Relaxed surfaces of Ba9Nb10O30 (P-1)

Miller indices refer to the conventional cell with roughly a = 9.2 Å, b = 9.2 Å, c = 9.2 Å, alpha = 101.5°, beta = 113.5°, gamma = 90.0°. A slab's termination, or an adsorbate's site, needn't be the most stable one. Unless it was free, the lattice is the bulk crystal's, which may come from another functional.

A (10-3) slab (36 Ba, 40 Nb and 120 O atoms), relaxed in r2SCAN with the first 74 atoms held:
196
Lattice="9.121 0 0 -1.8392 25.0861 0 0 0 27.531" pbc="T T F"
O 2.721 10.863 11.628
Ba 1.815 23.371 11.57
Nb 4.542 5.01 11.749
O -0.006 4.979 11.759
O -0.924 17.52 11.763
Ba 5.445 11.638 11.9
O 4.544 24.224 11.911
O 1.786 18.409 12.036
O 2.715 5.804 12.074
Nb 6.342 18.359 12.084
Ba 0 0 12.207
O -0.92 12.543 12.207
Nb 0.94 6.727 12.329
O 4.567 19.282 12.34
O 5.496 6.677 12.378
O 2.738 0.862 12.503
Ba 1.837 13.448 12.514
O 8.206 7.566 12.651
Nb 2.74 20.076 12.665
O 7.288 20.107 12.655
Ba 5.467 1.715 12.844
O 4.561 14.223 12.786
Nb 6.35 8.423 12.926
O 1.794 8.435 12.977
O 0.899 20.973 12.951
O 8.204 2.585 13.098
Ba 7.24 15.15 13.105
Nb -0.923 21.834 13.245
O 3.635 21.834 13.245
O 4.572 9.307 13.285
Ba 1.821 3.441 13.391
O 0.859 15.984 13.389
Nb 2.748 10.133 13.511
O 7.293 10.153 13.543
O 6.372 22.693 13.544
O 4.558 4.313 13.692
O 0.905 11.019 13.839
O -0.016 23.559 13.84
Nb 4.528 23.579 13.873
Ba 7.295 5.185 13.993
O 6.417 17.728 13.995
O 3.642 11.878 14.139
Nb 8.199 11.878 14.138
O 2.705 24.405 14.099
O 0.912 6.041 14.285
Ba 0.036 18.562 14.278
O 7.322 0.191 14.406
O 6.378 12.739 14.432
Nb 2.766 0.203 14.458
Ba 3.649 6.91 14.539
O 2.716 19.489 14.598
O 0.91 1.059 14.733
O -0.011 13.605 14.729
Nb 4.537 13.636 14.718
O 6.378 7.764 14.881
Ba 5.44 20.264 14.87
O 3.62 1.949 15.006
O 2.71 14.43 15.043
Nb 8.176 1.899 15.054
Ba -0.005 8.626 15.177
O -0.925 21.169 15.177
O 6.401 2.822 15.31
O 5.491 15.303 15.347
Nb 0.935 15.353 15.299
O 2.733 9.488 15.473
Ba 1.832 22.074 15.483
O 0.001 3.646 15.625
Nb 4.574 3.616 15.635
O -0.92 16.192 15.62
Ba 5.462 10.341 15.814
O 4.555 22.849 15.755
O 2.733 4.513 15.921
Nb 6.345 17.049 15.895
O 1.789 17.06 15.947
O 6.737 18.488 7.356
O 0.026 6.549 7.969
O 2.604 7.228 8.034
O 5.741 8.275 8.023
O 6.552 0.73 8.218
Ba 5.531 13.147 8.205
Nb 4.385 7 8.341
O 1.887 19.887 8.253
Nb 6.297 19.929 8.337
Ba -0.013 1.388 8.436
O -0.994 14.047 8.49
O 4.521 20.544 8.468
Nb 0.784 8.066 8.627
Ba 1.748 14.69 8.738
O 7.466 21.404 8.705
O 2.63 2.345 8.765
Ba 5.399 2.974 8.857
O 1.773 9.86 8.934
Nb 2.656 21.402 8.881
O 8.199 8.962 8.961
O 4.55 15.52 8.968
Nb 6.384 9.743 9.217
Ba 7.285 16.503 9.157
O 0.927 22.357 9.155
O 8.226 3.742 9.278
O 4.58 10.733 9.268
Ba 1.694 4.788 9.397
O 3.675 23.166 9.37
Nb -0.862 23.127 9.49
O 7.228 11.496 9.582
O 0.866 17.173 9.604
O 6.421 24.025 9.617
O 4.626 5.724 9.703
Nb 2.742 11.306 9.689
Ba 3.509 18.102 9.771
Nb 4.541 24.873 9.813
O -0.057 24.905 9.928
Ba 7.383 6.39 10.05
O 0.934 12.376 9.973
O 6.386 19.104 10.083
Nb -0.871 13.215 10.215
O 4.581 0.692 10.267
O 3.654 13.201 10.278
Ba 0.052 19.817 10.347
O 0.901 7.426 10.419
Nb 2.766 1.541 10.489
O 6.357 14.042 10.593
O 7.321 1.481 10.662
O 2.746 20.801 10.729
O 0.906 2.363 10.913
O 0.003 14.888 10.927
Nb 4.527 14.939 10.87
O 6.372 9.151 11.019
O 3.674 3.279 11.123
O 2.718 15.765 11.113
Ba 5.42 21.717 11.086
Nb 8.186 3.218 11.166
Ba 0.035 9.996 11.343
O -0.937 22.496 11.306
O 6.376 4.12 11.401
O 5.509 16.673 11.373
Nb 0.913 16.656 11.486
O 8.214 11.212 16.08
Ba 7.181 23.684 16.058
Nb 0.933 5.404 16.209
O 5.438 5.347 16.262
Ba 1.859 11.997 16.298
O 4.557 17.933 16.256
O 7.275 18.809 16.448
O 0.876 24.583 16.366
O 8.211 6.259 16.471
Nb 2.745 18.762 16.485
O 1.797 7.144 16.717
O 4.538 12.92 16.659
O 0.906 19.657 16.778
Nb 6.35 7.083 16.897
O 8.216 1.208 16.961
Ba 7.226 13.897 17.041
O 3.604 20.504 17.028
O 4.538 7.935 17.116
Nb -0.96 20.472 17.174
Ba 1.724 2.222 17.345
O 0.899 14.624 17.3
O 6.349 21.316 17.382
O 7.337 8.805 17.458
Nb 2.739 8.837 17.567
Ba 3.771 15.609 17.621
O 4.485 2.917 17.675
O 0.855 9.686 17.77
O 6.41 16.51 17.763
O 0.043 22.202 17.795
Nb 8.14 10.586 17.893
Nb 4.528 22.279 17.867
Ba 7.433 3.831 17.997
O 3.605 10.549 18.006
O 0.911 4.877 18.098
O 2.653 22.993 18.077
Nb 0.879 23.954 18.132
O 6.356 11.352 18.232
Ba -0.012 17.215 18.213
O 2.723 18.195 18.384
O 5.48 23.854 18.404
O -0.944 24.724 18.428
Ba 3.718 5.646 18.527
Nb 4.62 12.311 18.507
O 6.49 6.281 18.62
Nb 8.307 0.538 18.739
O -0.182 12.31 18.671
Ba 5.51 19.054 18.719
Ba 0.012 7.236 18.941
O 2.759 13.173 18.909
O -0.867 19.656 18.881
Nb 4.726 1.64 19.036
Nb 0.982 13.791 19.046
O 5.393 13.819 19.143
O 2.569 7.9 19.161
Ba 1.854 20.589 19.222
O 3.354 0.375 19.295
O 6.502 1.398 19.355
O -0.047 2.052 19.41
O 4.385 21.278 19.432
O 0.548 15.234 20.025

A (011) slab (18 Ba, 20 Nb and 60 O atoms), relaxed in r2SCAN with the first 43 atoms held:
98
Lattice="9.1228 0 0 3.6424 13.6571 0 0 0 27.7848" pbc="T T F"
O 8.205 0.232 11.7
O 4.557 3.646 11.702
O 10.076 7.055 11.698
O 6.361 10.516 11.696
Ba 5.47 0.965 12.248
O 1.822 4.379 12.247
Nb 6.393 4.415 12.249
O 3.638 11.208 12.25
Nb 8.19 11.172 12.248
O 2.735 1.698 12.797
O 8.222 5.071 12.801
O 4.506 8.532 12.799
O 10.026 11.941 12.795
Ba 9.108 2.426 13.339
Nb 10.002 5.867 13.33
Ba 10.896 9.242 13.323
O 7.289 12.67 13.341
Nb 11.85 12.668 13.337
O 5.439 5.809 13.354
O 6.38 3.159 13.887
O 2.73 6.571 13.886
O 8.213 10.023 13.908
O 4.552 13.397 13.885
O 7.297 0.473 14.431
Nb 4.584 7.303 14.4
Ba 5.486 10.68 14.401
Nb 2.747 0.481 14.475
Ba 3.639 3.866 14.468
O 9.145 7.302 14.462
O 4.572 1.2 14.941
O 10.029 4.62 14.975
O 6.363 8.04 15.01
O 11.85 11.449 14.975
O 1.79 1.939 15.489
Ba 7.297 5.374 15.483
O 3.638 8.767 15.519
Nb 8.188 8.76 15.476
Ba 9.092 12.218 15.55
Nb 6.351 1.937 15.551
O 6.365 12.875 16.042
O 8.205 2.67 16.065
O 4.555 6.081 16.064
O 10.025 9.501 16.065
O 7.731 12.768 7.726
O 8.038 2.953 8.622
Ba 6.902 10.523 8.719
Ba 5.479 3.555 8.959
Nb 4.583 0.11 9.146
O 9.095 0.165 9.088
O 8.509 7.547 9.263
O 6.349 0.756 9.351
Nb 6.708 7.108 9.556
O 2.821 4.309 9.686
O 4.618 10.988 9.654
Ba 9.393 4.839 9.771
Ba 11.284 11.811 9.828
O 3.572 1.561 9.871
Nb 8.302 1.603 9.878
O 5.393 8.342 9.954
O 9.039 10.265 10.294
Nb 9.841 8.551 10.42
O 6.37 5.557 10.526
O 0.852 2.337 10.64
O 8.04 12.607 10.608
O 2.561 9.125 10.681
Nb 2.735 3.025 11.131
O 7.182 2.893 11.176
Ba 3.637 6.412 11.212
Nb 4.571 9.809 11.191
Ba 5.356 13.253 11.155
O 5.497 3.383 16.635
Nb 2.755 10.152 16.648
O 7.34 10.252 16.619
Ba 3.748 13.653 16.571
Nb 0.962 3.369 16.744
Ba 1.825 6.811 16.898
O 8.214 7.479 17.119
O 4.567 10.942 17.144
O 6.453 0.735 17.219
O 2.781 4.156 17.155
Nb 4.549 4.991 17.619
O 9.051 4.776 17.665
Nb 6.383 11.48 17.689
O 10.943 11.756 17.803
O 0.718 2.11 18.087
O 2.519 9.111 18.22
O 8.155 12.386 18.37
O 6.408 5.144 18.459
Nb 9.881 13.128 18.597
Nb 7.99 6.449 18.698
Ba 7.48 2.782 18.822
O 3.853 6.22 18.772
Ba 8.98 9.541 18.945
O 6.32 10.645 19.318
O 9.583 6.846 19.456
Ba 4.671 8.603 19.504
O 7.022 7.704 19.646
O 6.815 0.349 20.048

A (11-3) slab (36 Ba, 40 Nb and 120 O atoms), relaxed in r2SCAN:
196
Lattice="12.904 0 0 -5.1661 17.4976 0 0 0 27.8401" pbc="T T F"
O 3.339 6.803 7.196
O 10.653 0.926 7.441
O 8.451 7.484 7.891
O 3.533 16.25 7.895
Ba 11.315 3.199 8.134
O 2.345 12.264 8.29
Ba 8.989 12.251 8.338
O 0.741 0.532 8.393
O 5.139 3.625 8.379
Nb 4.026 7.958 8.388
O 5.88 8.257 8.447
O -0.715 8.494 8.591
Nb 1.83 16.781 8.56
Ba 2.729 4.69 8.734
Nb 9.772 0.1 8.785
Ba 0.098 13.38 8.806
O 9.23 4.496 8.915
Ba 6.819 5.539 8.923
Nb 7.838 8.875 8.894
O 6.768 13.384 8.914
O 3.106 9.484 9.016
O 5.922 0.777 9.14
O 9.662 9.687 9.136
O -0.005 5.538 9.424
Nb -1.233 9.999 9.448
O -2.677 14.483 9.431
O 3.292 1.873 9.529
O 7.107 10.686 9.549
Nb 1.482 1.441 9.731
Ba 10.446 6.783 9.699
O 0.573 10.746 9.741
Nb 2.601 11.383 9.809
Ba 7.638 15.651 9.817
O 9.756 1.851 9.852
Nb 5.264 2.568 9.9
O 3.858 6.842 9.922
O 1.266 15.61 9.968
O 0.469 2.982 10.081
O -1.921 11.913 10.24
O 4.506 11.754 10.293
O 7.124 3.088 10.357
Ba 1.218 7.998 10.528
Nb 6.366 12.424 10.451
Nb 9.047 3.621 10.629
O 7.769 8.027 10.61
O 5.204 16.785 10.562
Ba -1.184 16.763 10.654
O 4.536 4.175 10.915
O 8.424 12.893 10.949
O 10.985 4.16 10.997
O 1.926 12.912 10.951
Nb -2.584 13.569 11.138
O 1.289 0.275 11.176
Nb 0.001 4.803 11.18
O -1.384 9.235 11.253
Ba 5.198 9.197 11.26
O 1.936 5.333 11.422
Ba 7.74 0.465 11.451
O 8.389 5.333 11.479
O -0.643 14.121 11.459
O 5.812 14.058 11.496
O 5.213 1.497 11.8
O 2.561 10.235 11.75
Ba 9.025 10.286 11.844
Ba 11.564 1.536 11.934
Nb 3.893 5.803 11.861
Nb 1.345 14.631 11.861
O -0.642 6.474 12.072
O 5.785 6.463 12.099
O -3.228 15.219 12.14
O 3.219 15.23 12.159
Nb 7.756 7.015 12.409
Ba 0.021 11.438 12.393
O 6.462 11.396 12.351
Nb 5.147 15.758 12.355
O 9.029 2.698 12.492
O 3.208 7.592 12.646
O 9.689 7.574 12.669
O 7.104 16.345 12.686
O 0.634 16.364 12.726
Ba 3.882 12.549 12.929
O -0.011 3.808 13.013
Ba 6.387 3.785 13.001
Nb -1.377 8.163 13.05
O -2.536 12.569 12.998
Nb -3.891 16.893 13.093
O 0.633 8.734 13.27
O 7.081 8.747 13.275
O -1.94 17.439 13.346
O 9.692 0.012 13.353
Nb 2.563 9.293 13.509
Nb 5.09 0.612 13.619
O 3.892 4.985 13.64
Ba 10.308 4.99 13.647
O 1.288 13.704 13.645
Ba 7.717 13.668 13.556
O 4.527 9.862 13.835
O 0.621 1.101 13.924
O -1.913 9.917 13.916
O 7.085 1.156 14.005
Ba 1.304 6.028 14.194
O 7.72 6.033 14.2
Nb 6.522 10.405 14.221
O 5.158 14.811 14.195
Nb 9.049 1.725 14.331
Ba -1.271 14.847 14.284
O 1.92 11.006 14.487
O 8.386 11.076 14.494
O 4.531 2.271 14.566
O 10.979 2.284 14.57
Nb -2.568 11.622 14.747
Nb 0.085 2.855 14.791
O -1.281 7.21 14.827
Ba 5.225 7.233 14.839
O -3.922 15.946 14.842
Ba 2.564 15.966 14.911
O 5.812 12.152 15.114
O 1.923 3.443 15.171
O 8.404 3.426 15.194
O -0.658 12.171 15.154
O 2.583 8.32 15.348
Nb 3.856 4.003 15.431
Ba 6.425 17.077 15.447
Nb 1.298 12.757 15.485
O -0.017 17.119 15.49
O 5.827 4.555 15.741
O -3.23 13.297 15.7
O 3.226 13.285 15.681
O -0.65 4.543 15.768
Ba 0.048 9.482 15.906
Ba 2.587 0.732 15.996
Nb 7.719 5.215 15.979
O 6.399 9.52 16.04
Nb 5.101 13.885 15.98
O 9.051 0.783 16.09
O 0.634 14.457 16.344
O 3.223 5.684 16.361
O 9.676 5.685 16.419
Ba 3.872 10.552 16.389
O 7.089 14.394 16.381
O 0.091 1.782 16.587
Ba 6.414 1.821 16.58
Nb -1.293 6.215 16.66
O -2.581 10.743 16.664
Nb -3.875 14.946 16.702
O 0.626 6.858 16.843
O 7.076 6.842 16.925
O -1.978 15.623 16.891
O 4.52 15.603 16.89
O 3.843 2.991 17.23
Nb 2.565 7.396 17.211
Ba 7.629 11.752 17.186
Ba 10.394 3.019 17.313
O 1.242 11.73 17.278
Nb 0.08 16.091 17.389
O 4.488 7.93 17.483
O 1.94 16.761 17.547
O -4.537 16.602 17.6
O -1.761 8.036 17.759
O 7.754 4.175 17.919
Nb 6.347 8.449 17.94
O 5.18 12.905 17.872
O 1.856 9.166 17.989
Ba -1.192 12.865 18.023
Nb 3.845 17.133 18.031
O 11.039 0.272 18.1
Ba 1.166 4.235 18.141
Nb -2.774 9.577 18.109
O 4.505 0.331 18.291
O 8.32 9.145 18.311
Nb -0.059 1.018 18.392
O -1.287 5.479 18.416
O -3.781 14.033 18.41
O 1.95 1.331 18.704
O 5.69 10.241 18.7
O 8.506 1.534 18.825
Nb 3.774 2.143 18.946
Ba 4.793 5.479 18.918
O 2.382 6.521 18.925
O -0.323 15.132 18.927
Ba 6.348 15.135 19.034
Ba 8.882 6.328 19.106
Nb 1.84 10.918 19.055
O -0.578 2.524 19.249
Nb 4.616 11.734 19.28
O 5.732 2.761 19.393
O -2.033 10.486 19.448
Nb 7.586 3.06 19.452
O 6.473 7.393 19.461
Ba -2.543 16.264 19.502
O 4.101 16.252 19.55
Ba 0.297 7.818 19.706
O 3.161 3.534 19.949
O 2.913 12.265 19.945
O 0.959 10.092 20.399
O 8.273 4.215 20.644

A (03-1) slab (36 Ba, 40 Nb and 120 O atoms), relaxed in r2SCAN with the first 73 atoms held:
196
Lattice="9.1228 0 0 1.825 24.7672 0 0 0 27.8749" pbc="T T F"
O 4.555 0.68 11.812
O 2.732 6.87 11.807
O 10.03 13.062 11.809
O 8.195 19.257 11.765
Ba 9.138 2.704 12.063
Nb 2.761 8.915 12.095
O 7.323 8.86 12.123
Ba 5.464 15.036 12.107
Nb 8.22 21.235 12.136
O 3.647 21.27 12.108
O 4.556 4.715 12.412
O 2.684 10.906 12.419
O 10.047 17.074 12.378
O 8.208 23.289 12.413
O 1.818 0.545 12.71
Nb 6.38 0.542 12.713
Ba 9.127 6.735 12.712
Nb 2.758 12.907 12.692
O 7.321 12.955 12.732
Ba 5.512 19.111 12.73
O 6.38 2.562 13.011
O 4.54 8.726 13.033
O 2.731 14.946 13.011
O 10.045 21.165 12.99
O 1.819 4.58 13.313
Nb 6.38 4.583 13.31
Ba 9.073 10.781 13.292
O 7.264 16.937 13.291
Nb 2.704 16.985 13.331
Ba 5.458 23.156 13.311
O 8.204 0.409 13.611
O 6.377 6.603 13.61
O 4.538 12.817 13.645
O 2.778 18.985 13.604
O 1.816 8.622 13.915
Nb 6.365 8.657 13.887
Ba 9.122 14.856 13.916
Nb 2.701 20.977 13.928
O 7.262 21.032 13.9
Ba 3.622 2.42 13.96
O 8.205 4.445 14.211
O 4.555 16.829 14.214
O 2.73 23.022 14.216
O 6.39 10.635 14.258
Nb 0.918 0.291 14.547
O 5.469 0.276 14.514
Ba 3.642 6.467 14.515
Nb 6.367 12.642 14.483
O 1.816 12.657 14.516
O 0.895 2.298 14.773
O 8.203 8.488 14.819
O 6.38 14.679 14.814
O 4.555 20.871 14.817
Nb 0.919 4.276 15.143
O 5.469 4.311 15.116
Ba 3.663 10.513 15.07
O 1.847 16.668 15.13
Nb 6.409 16.723 15.102
Ba 9.111 22.844 15.114
O 2.746 0.116 15.386
O 0.907 6.331 15.421
O 8.203 12.524 15.419
O 6.331 18.715 15.426
Ba 7.334 2.152 15.738
Nb 0.905 8.35 15.72
O 5.466 8.354 15.717
Ba 3.652 14.544 15.719
Nb 6.405 20.715 15.699
O 1.846 20.763 15.74
O 2.744 4.207 15.997
O 0.905 10.371 16.019
O 8.188 16.535 16.04
O 6.379 22.754 16.019
O 9.206 20.963 7.451
O 4.181 7.893 7.631
O 5.787 17.682 8.11
Ba 3.856 24.003 8.056
O 6.559 1.172 8.22
Nb 4.792 6.098 8.151
O 3.11 13.673 8.169
Ba 7.351 15.611 8.575
O 5.53 22.027 8.643
O 10.116 23.827 8.646
O 6.45 5.351 8.658
O 9.372 9.403 8.718
Nb 4.748 9.452 8.748
O 4.434 11.324 8.685
Nb 10.116 21.924 8.66
Ba 7.274 19.626 8.88
O 2.885 17.605 8.988
Ba 1.687 7.337 9.134
O 3.637 0.868 9.175
Nb 8.115 1.188 9.151
Nb 4.514 13.304 9.227
O 9.153 13.599 9.264
O 2.777 21.588 9.272
O 8.161 3.132 9.448
O 6.457 9.239 9.377
Ba 1.655 11.505 9.41
O 3.727 5.382 9.511
O 4.726 15.441 9.501
Nb 4.613 17.43 9.536
O 8.926 17.44 9.734
Ba 7.282 23.776 9.656
Nb 8.167 5.104 9.801
O 6.459 13.362 9.821
O 0.918 0.913 9.938
Ba 5.282 2.921 9.903
O 8.245 7.132 10.001
O 4.684 19.529 10.041
Ba 1.84 15.422 10.084
O 3.583 9.106 10.212
Nb 8.29 9.2 10.242
Nb 4.656 21.472 10.253
O 9.157 21.543 10.26
O 0.89 5.025 10.574
O 8.304 11.185 10.62
O 4.469 23.535 10.651
Nb 8.188 13.149 10.821
O 6.365 17.36 10.762
O 7.343 0.767 10.904
Nb 2.723 0.855 10.87
O 3.616 13.16 10.898
Ba 1.882 19.234 10.863
Ba 5.562 7.096 11.107
O 2.764 2.841 11.175
O 8.142 15.208 11.233
O 6.401 21.425 11.199
O 0.902 8.98 11.274
Nb 2.705 4.86 11.503
O 7.299 4.876 11.507
Nb 8.203 17.262 11.511
O 3.653 17.23 11.577
Ba 1.877 23.439 11.605
Ba 3.553 18.539 16.198
Nb 4.56 0.021 16.322
Ba 7.214 6.162 16.257
O 5.465 12.415 16.267
Nb 10.03 12.365 16.341
O 10.848 24.744 16.281
O 4.644 2.021 16.603
O 2.717 8.226 16.565
O 10.008 14.418 16.615
O 8.211 20.683 16.613
Ba 3.628 22.607 16.678
O 9.13 3.998 16.938
O 5.354 16.495 16.878
Nb 9.987 16.453 16.939
Nb 4.51 4.051 16.984
Ba 7.2 10.362 17.005
O 2.748 12.337 17.085
O 4.542 6.086 17.18
O 10.07 18.45 17.334
O 8.171 24.574 17.315
Nb 4.414 8.061 17.619
O 9.075 8.137 17.585
O 5.558 20.459 17.622
Nb 9.932 20.48 17.64
O 4.429 10.126 17.766
Ba 7.297 14.208 17.761
O 2.647 16.279 17.828
O 6.391 3.873 17.882
O 10.039 22.499 17.89
O 9.277 12.153 18.087
Ba 7.264 18.25 18.149
Nb 10.204 24.505 18.17
O 5.339 24.599 18.192
Nb 4.495 12.047 18.299
O 8.023 1.706 18.43
O 6.322 8.098 18.488
O 4.411 14.208 18.458
Nb 8.315 3.648 18.621
Ba 2.01 5.579 18.648
O 3.751 3.727 18.65
Nb 4.615 16.141 18.685
O 9.175 16.133 18.681
Ba 7.296 22.277 18.75
O 6.227 12.05 18.861
O 4.267 18.281 18.942
O 8.23 5.774 18.961
Ba 1.785 9.902 19.027
Nb 4.144 20.226 19.016
Nb 8.05 7.627 19.11
O 3.396 7.805 19.127
O 8.773 20.118 19.13
Ba 5.225 1.725 19.212
Ba 1.782 13.954 19.238
O 2.273 20.27 19.201
O 4.367 22.245 19.426
Nb 3.953 24.082 19.444
O 6.175 16.214 19.578
O 3.32 11.895 19.724
O 2.116 24.456 19.822
O 0.474 3.691 19.852
Ba 1.606 17.954 19.902
O 8.95 8.521 20.375
